Relaxed structures: In0.3125Al0.1875Ga0.5As0.625P0.375/In0.625Ga0.375As on InP(110)

Each layer is strained to the substrate's lattice, and an alloy is one quasirandom cell.

Bulk In0.3125Al0.1875Ga0.5As0.625P0.375, strained in its (110) plane (3 Al, 10 As, 8 Ga, 5 In and 6 P atoms), relaxed in r2SCAN+rVV10:
32
Lattice="8.3226 0 0 0 11.77 0 0 0 7.9377" pbc="T T T"
P 6.259 4.233 1.013
P 2.063 4.252 1.006
In 4.172 5.755 1.03
In 8.311 5.794 1.048
P 6.379 10.258 1.01
In 4.177 11.677 1.017
P 1.954 10.337 1.096
Ga 8.317 11.735 1.054
P 8.309 1.457 2.95
As 4.152 7.564 2.942
As 4.17 1.569 3.037
Ga 2 2.868 2.956
Ga 6.319 2.861 2.954
P 8.32 7.438 3.042
Ga 1.994 8.875 2.968
Al 6.318 8.858 2.958
Ga 4.174 0.039 4.935
Ga 8.308 0.07 4.906
As 6.367 4.347 4.932
As 1.964 4.372 4.944
In 4.179 5.856 4.925
Ga 8.31 5.908 4.891
As 6.258 10.368 4.947
As 2.065 10.451 4.87
As 4.16 1.545 6.882
As 8.221 7.347 6.871
As 8.316 1.442 6.976
Ga 2.034 2.903 6.966
Al 6.277 2.907 6.966
As 4.272 7.463 6.982
In 2.042 8.871 6.96
Al 6.292 8.902 6.969

A superlattice of the two layers (6 Al, 52 As, 28 Ga, 30 In and 12 P atoms), relaxed in r2SCAN:
128
Lattice="8.3226 0 0 0 11.77 0 0 0 32.7042" pbc="T T T"
P 1.96 10.205 0.944
In 4.157 5.839 0.975
In 0.002 5.896 1.016
P 6.363 10.201 0.976
Ga 0 11.649 1.031
In 4.161 11.594 0.968
P 2.064 4.365 1.112
P 6.258 4.373 1.099
P 8.317 1.436 2.907
Ga 6.327 2.873 2.931
As 4.159 7.596 2.919
Ga 1.995 8.875 2.916
As 4.169 1.562 2.953
Ga 1.997 2.875 2.96
P 8.32 7.469 3.045
Al 6.321 8.866 2.954
As 2.07 10.473 4.805
Ga 4.179 0.064 4.885
Ga 8.312 0.087 4.881
As 6.37 4.341 4.922
As 1.965 4.374 4.941
In 4.184 5.854 4.884
Ga 8.31 5.908 4.872
As 6.259 10.392 4.922
As 4.161 1.557 6.847
As 8.221 7.361 6.843
As 8.32 1.457 6.949
Al 6.278 2.915 6.948
As 4.273 7.466 6.95
In 2.047 8.884 6.901
Al 6.287 8.912 6.935
Ga 2.039 2.918 6.951
P 2.066 4.271 8.916
P 6.256 4.25 8.918
P 6.376 10.268 8.91
In 4.176 11.69 8.923
Ga 8.317 11.738 8.947
In 4.173 5.78 8.965
In 8.311 5.81 8.961
P 1.957 10.343 8.987
P 8.308 1.457 10.839
Ga 1.998 2.874 10.846
Ga 6.319 2.868 10.844
As 4.154 7.588 10.892
Ga 1.991 8.895 10.871
Al 6.32 8.878 10.86
As 4.169 1.572 10.958
P 8.318 7.461 10.953
Ga 8.309 0.085 12.805
As 1.965 4.411 12.796
As 6.36 4.387 12.789
Ga 8.308 5.933 12.807
As 2.065 10.451 12.793
Ga 4.173 0.034 12.862
In 4.174 5.868 12.876
As 6.252 10.37 12.857
As 4.163 1.578 14.789
As 8.32 1.583 14.779
Ga 2.076 2.964 14.794
Al 6.246 2.961 14.797
As 8.22 7.369 14.796
Al 6.245 8.845 14.838
In 2.078 8.83 14.861
As 4.264 7.372 15.021
As 6.138 4.335 16.839
As 2.183 4.381 16.814
In 8.305 0.049 16.91
In 4.184 0.058 16.947
Ga 4.183 5.828 16.941
In 8.303 5.826 16.922
As 6.248 10.219 16.861
As 2.082 10.302 17.004
As 4.163 7.138 19.044
As 8.319 1.488 19.086
In 2.125 2.995 19.065
In 6.202 2.997 19.107
As 8.321 7.261 19.122
In 2.123 8.763 19.109
In 6.2 8.77 19.052
As 4.169 1.362 19.228
As 2.079 4.606 21.153
As 6.244 4.617 21.173
Ga 4.159 5.947 21.2
Ga 0.002 5.965 21.187
As 6.139 10.23 21.244
In 0.001 11.697 21.189
Ga 4.162 11.684 21.219
As 2.185 10.233 21.282
As 4.162 1.385 23.162
In 2.116 2.99 23.208
In 6.207 2.991 23.217
As 0.001 7.445 23.161
Ga 6.209 8.77 23.234
As -0.001 1.495 23.265
As 4.16 7.344 23.267
Ga 2.112 8.771 23.257
Ga 4.161 5.909 25.316
In 8.322 5.918 25.323
As 2.076 10.141 25.295
As 6.244 10.137 25.281
In 4.161 11.706 25.341
As 2.188 4.47 25.356
As 6.133 4.472 25.361
In 8.32 11.716 25.354
As 4.16 7.158 27.44
As 8.321 1.477 27.487
In 2.123 3 27.536
In 6.197 2.999 27.537
In 2.117 8.76 27.521
In 6.204 8.761 27.517
As 4.161 1.344 27.571
As 8.322 7.263 27.573
As 6.242 4.579 29.648
Ga 8.321 5.939 29.613
Ga 4.161 5.951 29.58
Ga 4.161 11.715 29.59
In 8.32 11.723 29.61
As 2.079 4.578 29.651
As 2.178 10.268 29.665
As 6.142 10.264 29.671
As 4.161 1.376 31.557
As 0 7.443 31.567
As 4.159 7.44 31.569
In 2.077 2.945 31.712
In 6.244 2.947 31.707
Ga 2.071 8.843 31.674
Ga 6.249 8.843 31.69
As 8.321 1.371 31.789
